Relaxed surfaces of MgZnO2 (Pna21)

Miller indices refer to the conventional cell with roughly a = 5.6 Å, b = 6.5 Å, c = 5.1 Å. A slab's termination, or an adsorbate's site, needn't be the most stable one. Unless it was free, the lattice is the bulk crystal's, which may come from another functional.

A (320) slab (28 Mg, 56 O and 28 Zn atoms), relaxed in r2SCAN with the first 64 atoms held:
112
Lattice="5.1538 0 0 0 22.5145 0 0 0 25.7434" pbc="T T F"
Zn 2.584 3.319 10.434
O 4.571 3.328 10.429
Mg 0.005 5.201 10.445
O 1.982 5.201 10.423
Mg 2.582 8.936 10.415
O 4.559 8.955 10.426
Mg 0.005 10.829 10.445
O 1.982 10.81 10.435
Mg 2.582 14.564 10.416
O 4.559 14.564 10.438
Zn 0.007 16.446 10.426
O 1.994 16.437 10.432
Zn 2.584 20.204 10.435
O 4.571 20.195 10.44
Zn 0.007 22.076 10.426
O 1.994 22.085 10.421
Mg 2.582 0.498 12.044
O 1.994 8.018 12.048
Mg 2.582 17.384 12.043
O 4.559 0.497 12.065
Zn 0.007 2.38 12.054
O 1.994 2.371 12.059
Zn 2.584 6.137 12.063
O 4.571 6.128 12.068
Zn 0.007 8.009 12.053
Zn 2.584 11.767 12.062
O 4.571 11.776 12.057
Mg 0.005 13.649 12.073
O 1.982 13.649 12.051
O 4.559 17.403 12.054
Mg 0.005 19.277 12.073
O 1.982 19.258 12.063
Mg 2.582 3.318 13.671
O 4.559 3.337 13.681
Mg 0.005 5.21 13.701
O 1.982 5.191 13.69
Mg 2.582 8.946 13.671
O 4.559 8.945 13.693
Zn 0.007 10.828 13.682
O 1.994 10.819 13.687
Zn 2.584 14.585 13.69
O 4.571 14.576 13.695
Zn 0.007 16.457 13.681
O 1.994 16.466 13.676
Zn 2.584 20.215 13.69
O 4.571 20.224 13.684
Mg 0.005 22.097 13.7
O 1.982 22.097 13.679
Zn 2.584 0.519 15.318
O 4.571 0.51 15.323
Zn 0.007 2.391 15.309
O 1.994 2.4 15.304
Zn 2.584 6.148 15.318
O 4.571 6.157 15.312
Mg 0.005 8.03 15.328
O 1.982 8.031 15.306
Mg 2.582 11.766 15.299
O 4.559 11.785 15.309
O 1.982 13.639 15.318
Mg 0.005 13.658 15.328
Mg 2.582 17.394 15.299
O 4.559 17.393 15.321
Zn 0.007 19.276 15.309
O 1.994 19.267 15.315
O 4.549 14.607 7.163
O 1.975 16.45 7.171
O 4.541 20.143 7.213
O 1.97 22.036 7.218
Mg 2.67 14.69 7.273
Mg 0.094 16.348 7.333
Mg 2.661 20.285 7.3
Zn 0.136 21.841 7.436
Mg 2.572 0.561 8.735
Zn 5.131 13.587 8.7
O 4.552 0.537 8.77
O 4.547 6.088 8.833
O 1.984 13.637 8.751
Zn 2.575 17.372 8.77
O 4.561 17.389 8.799
Mg 0.005 19.238 8.815
O 1.976 19.254 8.794
O 1.987 2.394 8.851
Mg 2.663 6.213 8.911
O 1.977 7.971 8.858
O 4.564 11.766 8.875
Mg 0.108 2.319 8.96
Zn 0.133 7.8 9.047
Zn 2.726 11.903 9.062
Zn 0.152 5.075 16.691
Zn 2.699 9.134 16.74
Zn 0.122 10.659 16.722
Zn 2.733 14.717 16.708
O 1.988 5.214 16.882
O 4.543 8.949 16.915
O 1.967 10.849 16.891
O 4.561 14.589 16.882
O 4.54 20.237 16.93
O 1.959 22.085 16.932
O 4.548 3.342 16.998
Mg 2.573 3.389 16.985
Mg 0.001 16.395 17.016
O 1.968 16.463 16.957
Mg 2.577 20.241 16.951
Mg 5.151 22.096 16.992
Zn 2.693 0.716 18.318
Zn 0.108 19.098 18.326
Zn 2.703 17.606 18.373
O 4.532 0.541 18.534
Mg 0.079 2.286 18.495
O 1.954 2.413 18.539
O 1.948 19.302 18.522
O 4.535 17.396 18.556
